Relaxed structures from a DFT study of interstitial H near the interface of amorphous SiO2 on amorphous InGaZnO4 (model 2)

They can include metastable forms and reference structures, such as a clean host or a free molecule. Learned potentials proposed many of the starting structures, and made any amorphous part.

A periodic cell (Ga40HIn40O300Si70Zn40, charge +1), relaxed in HSE06:
491
Lattice="11 11 0 -11 11 0 0 0 26.7144" pbc="T T T"
In -2.656 5.638 0.043
In 0.012 9.011 0.076
O -7.49 9.092 0.135
O 3.585 9.062 0.133
O -4.092 12.271 0.103
O 6.91 12.363 0.114
In 0.099 20.179 0.083
Zn -2.02 12.07 0.186
Zn 8.97 12.13 0.219
O -3.783 3.851 0.529
Zn -0.32 3.49 0.635
Zn -0.368 14.453 0.602
O -3.872 14.753 0.553
O -4.272 6.809 0.721
O 6.737 6.806 0.723
H -1.736 18.61 0.739
Zn 5.814 11.035 0.845
O -4.183 9.358 0.946
O 6.806 9.389 0.902
O -1.24 10.519 0.987
O 9.696 10.525 1.022
Zn -5.137 10.993 0.986
Ga -8.446 10.569 1.147
Ga 2.541 10.555 1.111
Zn 2.71 7.589 1.232
Zn 2.7 18.592 1.244
O -1.191 7.83 1.353
O -1.145 18.909 1.439
O -1.537 2.372 1.739
Zn 2.302 2.611 1.748
O 4.004 6.269 1.709
O -1.575 13.343 1.705
Zn 2.256 13.643 1.697
O 4.008 17.288 1.727
O 1.484 9.191 1.805
O -6.777 11.026 1.849
O 4.228 11.029 1.802
O 1.451 20.213 1.819
O -1.986 16.353 1.947
O 0.941 4.094 2.042
O 0.841 15.164 2.012
O -1.949 5.302 2.054
O 1.619 11.901 2.132
O -9.387 11.889 2.163
Zn -0.159 17.265 2.193
Zn -0.243 6.493 2.313
In -2.455 9.207 2.278
In 8.395 9.365 2.372
Zn -0.463 11.754 2.427
Zn -0.462 0.794 2.466
In -3.109 3.422 2.608
In -5.219 6.673 2.596
In 5.754 6.67 2.603
In -3.105 14.394 2.631
O 1.533 6.848 2.927
O 1.525 17.853 2.902
O -7.498 14.369 2.975
O 3.409 14.375 2.985
In 2.888 5.296 3.222
In 2.916 16.333 3.262
O 7.503 7.671 3.426
O -4.417 13.015 3.413
O 6.577 13.055 3.43
O -3.494 7.637 3.462
Ga -6.454 10.269 3.533
Ga 4.583 10.28 3.48
O -2.078 10.815 3.533
Ga 1.65 8.6 3.633
O 8.927 10.919 3.573
O -4.209 16.098 3.631
Ga 1.602 19.592 3.65
O -4.233 5.082 3.65
O -7.501 8.779 3.742
O 3.552 8.778 3.724
Ga -2.463 16.997 3.73
Ga -2.477 5.97 3.803
O -4.653 10.19 3.778
O 6.395 10.208 3.751
In 0.099 3.671 3.884
In 0.129 14.642 3.899
Zn -6.216 13.414 4.03
Zn 4.758 13.441 3.987
O 0.159 1.686 4.248
Zn 1.915 11.836 4.242
O 0.155 12.657 4.208
Zn -9.099 11.847 4.297
O -1.842 15.047 4.329
O -0.857 17.633 4.323
O -1.854 4.054 4.388
O 4.472 6.295 4.42
O -0.879 6.66 4.39
Ga -3.653 11.66 4.44
O 4.474 17.313 4.435
O -7.154 11.643 4.537
O 3.869 11.642 4.497
Ga 7.32 11.725 4.5
O 0.93 10.026 4.601
O 0.897 21.027 4.621
O 1.569 4.689 5.1
Zn -4.105 8.684 5.127
Zn -0.919 11.107 5.139
O 1.571 15.691 5.093
Zn 6.888 8.685 5.15
Zn 10.084 11.15 5.181
Ga -5.244 16.165 5.324
Ga 5.754 16.167 5.335
Ga 3.726 7.749 5.463
Ga -7.293 7.757 5.474
O 1.796 7.806 5.535
O 1.771 18.796 5.531
O -2.379 12.353 5.637
O -6.432 14.695 5.58
O 4.557 14.701 5.555
O 8.62 12.374 5.697
O -5.969 9.039 5.97
O 5.04 9.043 5.968
In 0.255 6.379 6.129
O -4.359 6.745 6.146
O 6.642 6.745 6.131
O -2.676 9.576 6.098
O 8.333 9.572 6.09
In 0.235 17.379 6.106
Ga 2.785 3.663 6.157
Ga 2.785 14.655 6.151
O -4.826 11.973 6.263
O 6.176 11.97 6.254
O 2.356 12.847 6.259
O -8.653 12.86 6.285
In -1.981 3.278 6.42
O -3.958 4.242 6.421
In -1.991 14.257 6.373
O -3.948 15.237 6.396
Ga 1.101 9.511 6.455
In -6.684 11.084 6.549
In 4.3 11.098 6.524
Ga 1.089 20.516 6.472
O 0.009 0.014 6.934
O 0.008 11.004 6.901
O 3.955 6.716 7.035
O 3.939 17.72 7.04
O -1.455 5.338 7.095
O -1.454 16.326 7.051
Ga -3.265 5.817 7.335
O -8.3 9.887 7.266
O 2.702 9.903 7.262
Zn -3.131 11.404 7.295
Zn 7.875 11.415 7.331
Zn -4.831 13.705 7.283
Zn 6.174 13.705 7.298
O -0.124 14.053 7.332
Ga -3.259 16.808 7.315
Ga 0.888 1.537 7.423
O -0.13 3.057 7.399
O -0.125 8.351 7.433
Ga 0.887 12.526 7.392
O -0.134 19.351 7.434
Zn -5.454 7.759 7.501
Zn 5.554 7.758 7.504
Ga -1.948 8.852 7.583
Ga -1.955 19.851 7.585
O 2.826 4.158 7.91
O 2.82 15.153 7.901
O -2.941 13.297 8.124
O 1.051 6.12 8.172
O 8.044 13.302 8.157
O 1.037 17.113 8.159
O -2.782 18.399 8.334
Ga 2.959 5.997 8.377
O -2.789 7.415 8.352
Ga 2.944 16.992 8.376
Zn -0.056 4.553 8.641
O -6.601 11.63 8.607
O 4.409 11.638 8.591
Zn -0.075 15.541 8.592
O -2.626 10.135 8.782
O 8.366 10.128 8.787
Zn -7.675 13.543 8.893
Zn 3.322 13.543 8.89
O -5.594 14.083 9.009
O 5.398 14.09 9.014
O -3.825 5.281 9.072
O -5.584 8.76 9.06
O 5.422 8.766 9.057
O -9.353 12.492 9.095
O 1.638 12.501 9.071
O -3.822 16.271 9.053
Ga 0.646 7.84 9.23
In -7.464 9.712 9.184
In 3.544 9.721 9.174
Ga 0.638 18.834 9.229
O 2.556 7.757 9.543
O 2.543 18.748 9.543
Ga -2.402 2.715 9.839
O 4.172 5.792 9.812
Ga -2.309 6.206 9.831
Ga -2.401 13.708 9.813
O 4.155 16.782 9.814
Ga -2.312 17.2 9.82
Ga -5.354 15.671 9.917
Ga 5.641 15.677 9.923
O 0.489 9.592 10.037
Zn -1.184 10.587 10.039
Zn 9.808 10.582 10.047
O 0.479 20.586 10.043
O -1.52 4.408 10.144
O -1.512 15.402 10.113
O -1.049 1.519 10.187
O -0.695 7.099 10.231
O -1.042 12.522 10.169
O -0.703 18.098 10.23
In -3.975 8.981 10.298
In 7.005 8.974 10.328
In -5.717 12.368 10.414
In 5.281 12.37 10.412
Ga 0.679 1.997 10.545
Ga 0.684 12.999 10.535
O 1.036 3.799 10.896
O 3.698 13.647 10.86
O -7.29 13.661 10.862
O 1.041 14.793 10.902
O -7.541 10.561 11.064
O 3.464 10.566 11.056
O -3.645 13.163 11.101
O 7.347 13.167 11.115
Ga 3.685 7.08 11.15
O -3.148 7.155 11.185
O -3.149 18.144 11.179
Ga 3.675 18.072 11.152
O -4.917 10.652 11.286
O 6.078 10.661 11.298
O -2.296 9.749 11.526
O 8.692 9.745 11.533
Ga 2.733 3.9 11.695
In -9.456 10.103 11.747
In 1.55 10.108 11.742
Ga 2.737 14.895 11.698
O -5.068 15.761 11.739
O 5.922 15.765 11.747
Zn -0.431 4.677 11.933
O -5.733 7.87 11.888
O 5.282 7.881 11.881
Zn -0.427 15.674 11.917
O 0.911 1.095 12.116
O 0.911 12.098 12.109
O 2.994 5.671 12.252
In -1.368 7.961 12.256
O 2.685 8.257 12.277
O 2.988 16.666 12.257
In -1.37 18.956 12.252
O 2.67 19.25 12.273
In -3.4 11.404 12.445
In 7.6 11.41 12.455
Zn -4.086 14.396 12.678
Zn 6.906 14.403 12.688
O -0.246 6.323 12.832
In -4.335 6.435 12.777
In -6.642 9.636 12.756
In 4.364 9.649 12.755
O -0.252 17.314 12.828
In -4.331 17.426 12.777
Zn 1.443 7.048 13.183
Zn 1.438 18.035 13.183
O 0.292 9.063 13.293
O 0.281 20.059 13.296
O 2.594 3.416 13.463
O -4.825 12.835 13.485
O 6.184 12.837 13.5
O 2.614 14.408 13.467
O -0.673 3.454 13.62
O -2.933 4.726 13.569
O -0.663 14.452 13.616
O -2.926 15.723 13.558
O -2.858 7.582 13.836
O -8.575 10.463 13.797
O 2.429 10.477 13.793
O -2.858 18.578 13.834
In 0.942 2.108 13.896
O -2.057 11.659 13.871
O 8.953 11.673 13.871
In 0.955 13.108 13.894
O -5.422 10.476 14.159
O 5.584 10.477 14.167
In 3.455 5.08 14.282
In 3.464 16.079 14.283
O -5.728 6.215 14.422
O 5.268 6.211 14.416
Si 1.125 9.85 14.479
Si 1.118 20.841 14.482
Si -1.836 4.078 14.596
Si -1.83 15.075 14.588
Si -5.399 11.98 14.747
Si 5.608 11.981 14.759
O -10.848 11.051 15.002
O 0.154 11.058 14.995
O 2.162 6.504 15.076
O 2.162 17.496 15.072
Si -1.484 10.943 15.16
Si 9.514 10.948 15.162
O -6.846 12.527 15.237
O 4.161 12.532 15.24
Si -2.847 8.083 15.373
O -2.002 9.444 15.373
O 8.979 9.454 15.365
O -2.691 13.991 15.433
Si -2.845 19.082 15.37
O -2.691 2.997 15.451
O -6.985 8.224 15.623
O 4.022 8.224 15.624
O 1.632 2.433 15.739
Si -5.709 7.231 15.719
Si 5.29 7.222 15.717
O 1.431 8.909 15.747
O 1.642 13.44 15.74
O 1.422 19.898 15.749
O -1.143 4.987 15.767
O 6.591 8.132 15.813
O -4.413 8.15 15.807
O -1.148 15.982 15.768
O -4.407 12.118 16.033
O 6.597 12.117 16.047
Si 2.509 18.755 16.047
Si 2.513 7.763 16.05
Si -7.845 13.392 16.141
Si 3.166 13.403 16.143
O 3.854 3.97 16.16
O 3.867 14.98 16.167
O -2.186 7.177 16.512
O -1.825 11.747 16.508
O 9.178 11.749 16.513
Si -3.023 12.82 16.486
Si 7.979 12.822 16.502
O -2.161 18.188 16.506
O -5.913 6.214 16.961
O 5.077 6.201 16.954
Si -1.606 5.801 17.092
Si -1.616 16.799 17.089
Si 4.638 4.725 17.424
Si 4.658 15.733 17.429
O 2.533 7.499 17.625
O 2.531 18.481 17.621
O -7.838 12.927 17.675
O 3.185 12.939 17.677
O -5.095 14.866 17.836
O 5.934 14.88 17.825
O -2.732 5.014 17.94
O -2.772 16.025 17.91
O -3.051 13.383 17.996
O 7.955 13.377 18.015
O -0.445 6.169 18.154
O -0.47 17.146 18.175
O 0.746 0.761 18.43
O 0.775 11.771 18.422
Si -3.605 3.794 18.517
Si -3.62 14.793 18.501
O 3.63 4.814 18.654
O 3.668 15.812 18.673
Si -8.978 12.744 18.796
Si 2.047 12.753 18.797
Si 2.571 7.902 19.189
Si 2.567 18.895 19.181
O 1.406 3.158 19.272
O -1.104 9.765 19.258
O 1.431 14.167 19.275
O -1.132 20.751 19.287
O -8.029 9.436 19.422
O 2.988 9.437 19.439
Si -0.121 11.041 19.571
Si 10.857 11.028 19.582
Si -0.144 6.534 19.709
Si -0.145 17.523 19.721
O 1.132 7.511 19.779
O 1.127 18.506 19.77
O 3.646 7.031 20.001
O -8.104 12.049 19.973
O 2.922 12.055 19.973
O 3.645 18.038 20.002
O -3.675 3.822 20.122
Si 3.786 5.442 20.144
O -3.671 14.815 20.107
Si 3.81 16.452 20.16
O -1.079 1.103 20.374
O -1.303 7.418 20.434
O -1.058 12.122 20.352
O 0.122 5.13 20.491
Si -8.439 10.568 20.513
Si 2.578 10.579 20.52
O 0.139 16.125 20.507
O -1.294 18.404 20.468
Si -1.69 8.982 20.595
O -10.034 10.486 20.642
O 0.982 10.503 20.641
Si -1.69 19.965 20.634
Si 1.256 3.98 20.655
Si 1.281 14.981 20.663
O -5.758 16.226 20.726
O 5.264 16.265 20.759
O 2.645 4.734 21.029
O -3.28 9.046 20.954
O 7.725 9.013 21.02
O 2.666 15.74 21.039
Si -4.509 15.443 21.338
Si 6.488 15.432 21.366
O 0.985 2.867 21.795
O -1.163 9.968 21.83
Si -1.587 11.577 21.791
Si 9.41 11.564 21.82
O 1.007 13.865 21.797
O 9.84 9.955 21.868
O -3.205 11.526 21.907
O -7.788 10.398 21.952
O 3.231 10.419 21.959
O 7.796 11.497 21.966
O -3.61 16.504 22.127
O -3.611 5.432 22.22
Si -3.726 9.996 22.22
O -5.315 9.862 22.312
Si 7.281 9.97 22.28
O 5.847 14.247 22.252
O -5.104 14.281 22.281
O 5.692 9.851 22.362
O -0.943 12.506 22.938
O -0.954 1.51 22.954
Si -6.583 10.58 22.984
Si 4.421 10.585 23.01
Si 0.465 2.26 23.184
Si 0.471 13.261 23.182
O -6.165 12.102 23.295
O -1.349 4.974 23.405
O -2.178 7.373 23.365
O 4.843 12.098 23.355
O -1.415 15.937 23.395
Si -2.757 16.852 23.442
O -2.14 18.357 23.409
Si -2.72 5.846 23.495
Si -5.717 13.61 23.59
Si 5.276 13.62 23.601
O -3.132 9.702 23.709
O 7.87 9.662 23.777
O -9.628 12.201 24.034
O 1.395 12.223 24.031
O 0.487 3.464 24.246
O -7.066 14.339 24.172
O 3.927 14.357 24.178
O 0.464 14.478 24.231
O 0.965 5.987 24.305
O 0.879 17.01 24.339
Si -2.119 8.627 24.386
O -7.061 9.906 24.363
O 3.936 9.894 24.375
Si -2.087 19.605 24.431
Si -0.204 4.883 24.51
Si -0.263 15.872 24.498
O 6.421 13.784 24.747
O 3.251 7.334 24.805
O -4.585 13.722 24.757
O -3.589 16.579 24.772
O 3.159 18.379 24.822
O -3.456 5.58 24.877
O -0.689 9.126 24.863
O -0.668 20.132 24.905
Si 2.089 6.367 25.4
O 5.63 8.276 25.446
Si 4.043 8.638 25.368
Si -7.004 8.661 25.376
Si 2.021 17.387 25.422
O -5.439 8.267 25.497
Si 1.171 1.287 25.652
Si 3.433 3.494 25.697
Si 1.2 12.27 25.652
Si 3.442 14.534 25.704
O -2.84 8.128 25.781
O 2.799 4.958 25.919
O 2.756 15.981 25.911
O -2.763 19.065 25.86
O -0.771 4.891 26.049
O -0.876 15.862 26.024
O -0.261 1.803 26.185
O 2.309 2.393 26.247
O -0.235 12.799 26.174
O -9.465 10.841 26.288
O 1.564 10.823 26.258
O 2.335 13.406 26.256
Si -4.726 13.714 26.369
Si 6.322 13.839 26.363
Si 6.768 8.157 26.548
O 1.349 7.148 26.6
Si -4.247 8.165 26.55
In -2.844 16.434 26.645
O 1.284 18.144 26.648
O -6.309 14.044 26.657
O 4.727 14.158 26.659

A periodic cell (Ga40HIn40O300Si70Zn40, net moment 1 μB), relaxed in HSE06:
491
Lattice="11 11 0 -11 11 0 0 0 26.7144" pbc="T T T"
In -2.655 5.702 0.059
In -0.006 9.041 0.078
O -7.476 9.072 0.128
O 3.529 9.052 0.107
O -4.055 12.402 0.128
In -2.658 16.681 0.052
In -0.018 20.051 0.084
Zn -1.992 12.148 0.209
Zn 9 12.162 0.221
O 6.954 12.424 0.158
O -3.774 3.909 0.534
O -3.778 14.892 0.53
Zn -0.294 3.518 0.627
Zn -0.293 14.512 0.626
O -4.283 6.876 0.74
O 6.718 6.856 0.733
Zn 5.762 11.048 0.697
O -4.183 9.445 0.911
O 6.781 9.431 0.885
Zn -5.13 11.103 0.945
O -1.251 10.556 0.985
O 9.731 10.564 0.984
Ga -8.462 10.539 1.11
Ga 2.535 10.541 1.112
Zn 2.676 7.573 1.224
Zn 2.672 18.583 1.229
O -1.222 7.861 1.348
O -1.239 18.881 1.359
Zn 2.332 2.583 1.737
O 3.978 6.269 1.712
O -1.51 13.396 1.747
Zn 2.335 13.585 1.739
O 3.976 17.279 1.717
O -1.502 2.406 1.76
O 1.468 9.181 1.805
O -6.775 11.03 1.805
O 4.226 11.023 1.781
O 1.458 20.187 1.813
O 0.981 4.085 2.036
O 0.98 15.077 2.033
O -1.947 5.339 2.065
O -1.948 16.335 2.059
O -9.372 11.869 2.158
O 1.629 11.871 2.156
Zn -0.279 6.551 2.349
In -2.49 9.242 2.271
In 8.474 9.265 2.261
Zn -0.291 17.566 2.345
Zn -0.45 0.757 2.438
Zn -0.446 11.76 2.433
In -3.102 3.438 2.599
In -5.259 6.669 2.6
In 5.739 6.666 2.597
In -3.101 14.433 2.598
O 1.508 6.848 2.941
O 1.497 17.847 2.943
O -7.487 14.36 2.975
O 3.511 14.364 2.98
In 2.862 5.28 3.208
In 2.86 16.285 3.207
O 7.464 7.653 3.448
O -4.399 13.032 3.394
O 6.611 13.059 3.433
O -3.528 7.655 3.455
Ga -6.447 10.282 3.487
Ga 4.58 10.29 3.458
O -2.074 10.827 3.536
O 8.931 10.834 3.536
O -4.239 5.089 3.648
Ga 1.651 8.605 3.636
O -4.24 16.082 3.645
Ga 1.634 19.602 3.64
O -7.472 8.778 3.735
O 3.546 8.786 3.728
In 0.085 3.634 3.841
Ga -2.503 5.994 3.81
O -4.65 10.207 3.776
O 6.367 10.203 3.789
In 0.088 14.638 3.842
Ga -2.508 16.996 3.802
Zn -6.199 13.418 4.027
Zn 4.803 13.422 4.029
O 0.154 1.659 4.233
O 0.155 12.659 4.226
Zn -9.093 11.837 4.271
Zn 1.914 11.838 4.269
O -1.846 4.068 4.384
O 4.447 6.282 4.423
O -0.921 6.711 4.41
Ga -3.644 11.677 4.425
Ga 7.364 11.684 4.426
O -1.848 15.06 4.377
O 4.446 17.283 4.426
O -0.928 17.705 4.412
O -7.146 11.642 4.515
O 3.866 11.639 4.5
O 0.925 10.022 4.612
O 0.918 21.021 4.621
O 1.547 4.669 5.089
Zn -4.12 8.695 5.12
Zn 6.886 8.695 5.124
Zn -0.913 11.12 5.142
Zn 10.085 11.111 5.149
O 1.545 15.671 5.089
Ga -5.262 16.16 5.332
Ga 5.738 16.16 5.333
Ga -7.286 7.735 5.466
Ga 3.722 7.737 5.462
O 1.792 7.8 5.542
O 1.784 18.797 5.547
O -2.384 12.35 5.647
O -6.438 14.682 5.591
O 4.562 14.684 5.596
O 8.622 12.347 5.657
O -5.973 9.026 5.979
O 5.033 9.022 5.987
Ga 2.771 3.649 6.145
In 0.251 6.367 6.111
O -4.363 6.734 6.141
O 6.639 6.731 6.139
O -2.695 9.576 6.109
O 8.315 9.572 6.109
Ga 2.77 14.649 6.142
In 0.246 17.366 6.113
O -4.837 11.976 6.26
O 6.167 11.975 6.267
O -8.654 12.842 6.281
O 2.344 12.841 6.267
In -1.989 3.251 6.392
O -3.954 4.234 6.41
In -1.989 14.251 6.389
O -3.954 15.231 6.407
Ga 1.097 9.504 6.46
In -6.692 11.079 6.529
In 4.315 11.073 6.519
Ga 1.095 20.503 6.469
O 0 10.996 6.912
O 0.001 21.995 6.922
O 3.952 6.702 7.04
O 3.948 17.705 7.044
O -1.452 5.323 7.09
O -1.453 16.32 7.089
Ga -3.265 5.801 7.324
O -8.303 9.898 7.274
O 2.696 9.903 7.267
Zn -3.146 11.392 7.287
Zn 7.855 11.393 7.293
Zn -4.842 13.7 7.282
Zn 6.157 13.701 7.281
Ga -3.264 16.799 7.323
Ga 0.881 1.518 7.41
O -0.142 3.035 7.384
O -0.129 8.347 7.439
Ga 0.883 12.516 7.403
O -0.142 14.033 7.379
O -0.13 19.345 7.447
Zn 5.553 7.749 7.504
Zn -5.449 7.753 7.501
Ga -1.952 8.845 7.579
Ga -1.951 19.844 7.584
O 2.811 4.142 7.902
O 2.807 15.139 7.9
O -2.953 13.283 8.134
O 8.047 13.286 8.138
O 1.046 6.113 8.167
O 1.045 17.111 8.171
O -2.787 7.402 8.344
O -2.787 18.399 8.344
Ga 2.951 5.978 8.371
Ga 2.949 16.974 8.373
Zn -0.08 4.548 8.602
O -6.596 11.627 8.602
O 4.404 11.628 8.597
Zn -0.078 15.543 8.601
O -2.631 10.124 8.788
O 8.367 10.123 8.791
Zn -7.68 13.53 8.884
Zn 3.322 13.527 8.881
O -5.6 14.082 9.012
O 5.4 14.084 9.012
O -3.828 5.274 9.067
O -5.582 8.749 9.066
O 5.416 8.747 9.068
O -9.363 12.484 9.089
O 1.637 12.484 9.082
O -3.827 16.27 9.066
Ga 0.642 7.832 9.226
In -7.457 9.712 9.18
In 3.543 9.715 9.173
Ga 0.642 18.83 9.232
O 2.551 7.752 9.548
O 2.549 18.751 9.554
Ga -2.402 2.708 9.817
O 4.152 5.773 9.818
Ga -2.312 6.201 9.823
Ga -2.402 13.707 9.813
O 4.148 16.77 9.82
Ga -2.313 17.199 9.823
Ga -5.36 15.669 9.92
Ga 5.64 15.67 9.92
O 0.483 9.582 10.044
Zn -1.182 10.584 10.031
Zn 9.816 10.584 10.035
O -1.519 4.402 10.133
O -1.518 15.401 10.13
O 0.481 20.581 10.051
O -1.051 1.518 10.194
O -0.698 7.093 10.234
O -1.049 12.518 10.189
O -0.699 18.091 10.237
In -3.97 8.985 10.294
In 7.026 8.983 10.3
In -5.718 12.365 10.408
In 5.282 12.364 10.405
Ga 0.68 1.997 10.542
Ga 0.682 12.997 10.537
O 1.039 3.791 10.912
O -7.298 13.648 10.86
O 3.7 13.644 10.858
O 1.04 14.791 10.909
Ga 3.673 7.079 11.146
O -7.535 10.559 11.064
O 3.465 10.559 11.059
O -3.648 13.167 11.103
O 7.351 13.167 11.106
Ga 3.67 18.077 11.149
O -3.149 7.154 11.18
O -3.149 18.152 11.18
O -4.913 10.653 11.292
O 6.085 10.655 11.294
O 8.704 9.749 11.532
O -2.293 9.75 11.529
Ga 2.74 3.897 11.695
In -9.451 10.105 11.748
In 1.55 10.104 11.743
Ga 2.741 14.896 11.693
O -5.078 15.762 11.746
O 5.922 15.763 11.746
Zn -0.431 4.678 11.92
O -5.736 7.867 11.891
O 5.267 7.869 11.89
Zn -0.429 15.679 11.917
O 0.912 1.095 12.117
O 0.913 12.095 12.112
In -1.367 7.959 12.248
In -1.367 18.959 12.249
O 2.986 5.671 12.255
O 2.675 8.255 12.28
O 2.983 16.669 12.257
O 2.674 19.254 12.285
In -3.385 11.413 12.435
In 7.613 11.413 12.439
Zn -4.087 14.4 12.678
Zn 6.911 14.4 12.68
O -0.252 6.318 12.836
In -4.335 6.435 12.771
In -6.634 9.64 12.754
In 4.367 9.643 12.751
O -0.252 17.317 12.837
In -4.335 17.434 12.772
Zn 1.438 7.043 13.182
Zn 1.436 18.043 13.188
O 0.285 9.062 13.298
O 0.284 20.062 13.303
O 2.617 3.413 13.467
O -4.812 12.833 13.49
O 6.187 12.834 13.494
O 2.618 14.41 13.465
O -0.666 3.453 13.622
O -2.929 4.724 13.564
O -0.665 14.453 13.619
O -2.928 15.724 13.563
O -2.858 7.583 13.834
O -8.576 10.475 13.8
O 2.425 10.475 13.797
O -2.859 18.584 13.835
In 0.956 2.113 13.893
O -2.055 11.673 13.875
O 8.944 11.671 13.878
In 0.956 13.112 13.889
O -5.426 10.476 14.171
O 5.574 10.476 14.171
In 3.464 5.088 14.278
In 3.462 16.086 14.279
O -5.725 6.214 14.423
O 5.275 6.217 14.423
Si 1.12 9.849 14.48
Si 1.12 20.849 14.485
Si -1.831 4.078 14.592
Si -1.829 15.079 14.589
Si -5.391 11.982 14.75
Si 5.608 11.982 14.752
O -10.849 11.057 15.006
O 0.152 11.057 15.001
O 2.164 6.503 15.078
O 2.165 17.502 15.083
Si -1.485 10.952 15.162
Si 9.514 10.951 15.166
O -6.836 12.541 15.235
O 4.162 12.538 15.236
O -2.691 3.001 15.45
Si -2.844 8.086 15.369
O -2.015 9.455 15.37
O 8.987 9.454 15.375
O -2.687 14.002 15.449
Si -2.845 19.087 15.37
O -6.978 8.226 15.623
O 4.02 8.228 15.624
O 1.643 2.446 15.738
Si -5.706 7.229 15.718
Si 5.293 7.233 15.719
O 1.428 8.908 15.749
O 1.64 13.445 15.736
O -1.142 4.988 15.767
O -4.408 8.144 15.812
O 6.591 8.148 15.812
O -1.139 15.99 15.762
O 1.429 19.907 15.753
Si 2.513 7.764 16.05
O -4.404 12.124 16.041
O 6.593 12.124 16.044
Si -7.832 13.41 16.137
Si 3.165 13.407 16.137
Si 2.516 18.764 16.052
O 3.87 3.986 16.162
O 3.868 14.983 16.164
O -2.168 7.188 16.506
O -1.823 11.754 16.513
O 9.174 11.754 16.516
Si -3.021 12.828 16.498
Si 7.976 12.829 16.5
O -2.174 18.184 16.507
O -5.913 6.214 16.962
O 5.087 6.218 16.962
Si -1.606 5.806 17.088
Si -1.602 16.805 17.085
Si 4.654 4.738 17.429
Si 4.65 15.736 17.43
O 2.537 7.5 17.626
O 2.543 18.503 17.629
O 3.176 12.945 17.671
O -7.817 12.95 17.672
O -5.071 14.888 17.837
O 5.92 14.885 17.847
O -2.748 5.027 17.924
O -2.735 16.022 17.928
O -3.049 13.385 18.011
O 7.948 13.389 18.013
O -0.45 6.163 18.161
O -0.442 17.168 18.153
O 0.771 0.778 18.41
O 0.763 11.775 18.413
Si -3.608 3.806 18.519
Si -3.603 14.803 18.517
O 3.655 4.819 18.664
O 3.646 15.822 18.663
Si -8.959 12.763 18.789
Si 2.034 12.76 18.788
Si 2.575 7.904 19.188
Si 2.579 18.907 19.192
O -1.107 20.771 19.248
O 1.421 3.173 19.271
O -1.118 9.77 19.255
O 1.416 14.171 19.268
O -8.005 9.442 19.443
O 2.991 9.441 19.438
Si -0.132 11.044 19.563
Si 10.877 11.046 19.559
Si -0.142 6.537 19.713
Si -0.139 17.538 19.706
O 1.133 7.516 19.775
O 1.137 18.515 19.776
O 3.65 7.038 20.004
O -8.084 12.064 19.962
O 2.909 12.062 19.962
O 3.653 18.038 20.007
O -3.656 3.845 20.126
O -3.659 14.841 20.122
Si 3.803 5.45 20.155
Si 3.798 16.449 20.155
O -1.057 1.127 20.343
O -1.3 7.423 20.436
O -1.06 12.127 20.35
O -1.299 18.424 20.427
O 0.133 5.136 20.497
Si -8.424 10.59 20.516
Si 2.569 10.586 20.51
O 0.128 16.136 20.49
Si -1.694 8.986 20.598
O -10.02 10.504 20.626
O 0.975 10.498 20.625
Si -1.689 19.987 20.588
Si 1.27 3.986 20.661
Si 1.264 14.986 20.657
O -5.742 16.249 20.746
O 5.251 16.237 20.746
O 7.721 9.05 20.945
O 2.658 4.743 21.034
O -3.283 9.049 20.959
O 2.651 15.743 21.033
Si -4.509 15.439 21.365
Si 6.488 15.437 21.368
O 0.998 2.87 21.794
O -1.163 9.974 21.828
O 9.837 9.974 21.822
Si -1.588 11.584 21.791
Si 9.415 11.584 21.783
O 0.992 13.869 21.79
O -3.206 11.532 21.898
O 7.797 11.532 21.891
O 3.213 10.445 21.957
O -7.781 10.45 21.96
O -3.648 5.462 22.23
Si -3.731 10.006 22.221
Si 7.275 10.005 22.208
O -3.633 16.459 22.222
O -5.321 9.876 22.311
O 5.682 9.883 22.286
O -5.133 14.247 22.251
O 5.871 14.239 22.253
O -0.947 1.513 22.931
O -0.947 12.513 22.938
Si -6.579 10.598 23.002
Si 4.426 10.597 22.981
Si 0.467 2.268 23.185
Si 0.468 13.269 23.185
O -1.39 4.977 23.403
O -2.189 7.387 23.369
O -6.133 12.102 23.357
O 4.864 12.098 23.363
O -1.375 15.981 23.4
O -2.183 18.387 23.363
Si -2.749 5.866 23.506
Si -2.737 16.864 23.499
Si -5.702 13.624 23.605
Si 5.299 13.625 23.61
O -3.134 9.718 23.709
O 7.857 9.711 23.7
O -9.617 12.225 24.036
O 1.389 12.227 24.032
O 0.462 3.482 24.23
O -7.053 14.357 24.173
O 3.949 14.359 24.176
O 0.474 14.485 24.229
O 0.924 6.003 24.285
O 3.943 9.894 24.348
O 0.934 17.01 24.291
Si -2.122 8.643 24.389
O -7.077 9.907 24.359
Si -2.124 19.642 24.385
Si -0.237 4.892 24.502
Si -0.224 15.896 24.503
O -4.555 13.797 24.746
O 3.201 7.35 24.763
O 6.444 13.791 24.753
O 3.213 18.362 24.795
O -3.475 5.612 24.894
O -0.688 9.14 24.856
O -3.467 16.607 24.884
O -0.696 20.147 24.858
Si 2.051 6.379 25.379
O 5.582 8.26 25.448
Si 4.009 8.628 25.352
Si -6.992 8.661 25.368
Si 2.056 17.391 25.391
O -5.415 8.307 25.471
Si 1.2 1.286 25.661
Si 3.458 3.529 25.701
Si 1.21 12.288 25.657
Si 3.46 14.537 25.704
O -2.834 8.15 25.789
H 4.86 11.144 25.793
O -2.838 19.142 25.781
O 2.77 4.974 25.893
O 2.771 15.98 25.899
O -0.792 4.909 26.044
O -0.786 15.905 26.042
O -0.218 1.846 26.194
O 2.367 2.389 26.249
O -0.211 12.839 26.189
O 2.373 13.392 26.247
O -9.466 10.833 26.271
O 1.552 10.834 26.262
Si -4.656 13.863 26.365
Si 6.348 13.877 26.374
Si 6.745 8.194 26.538
O 1.318 7.155 26.586
Si -4.25 8.221 26.552
O 1.311 18.16 26.596
O -6.253 14.168 26.654
O 4.751 14.185 26.658
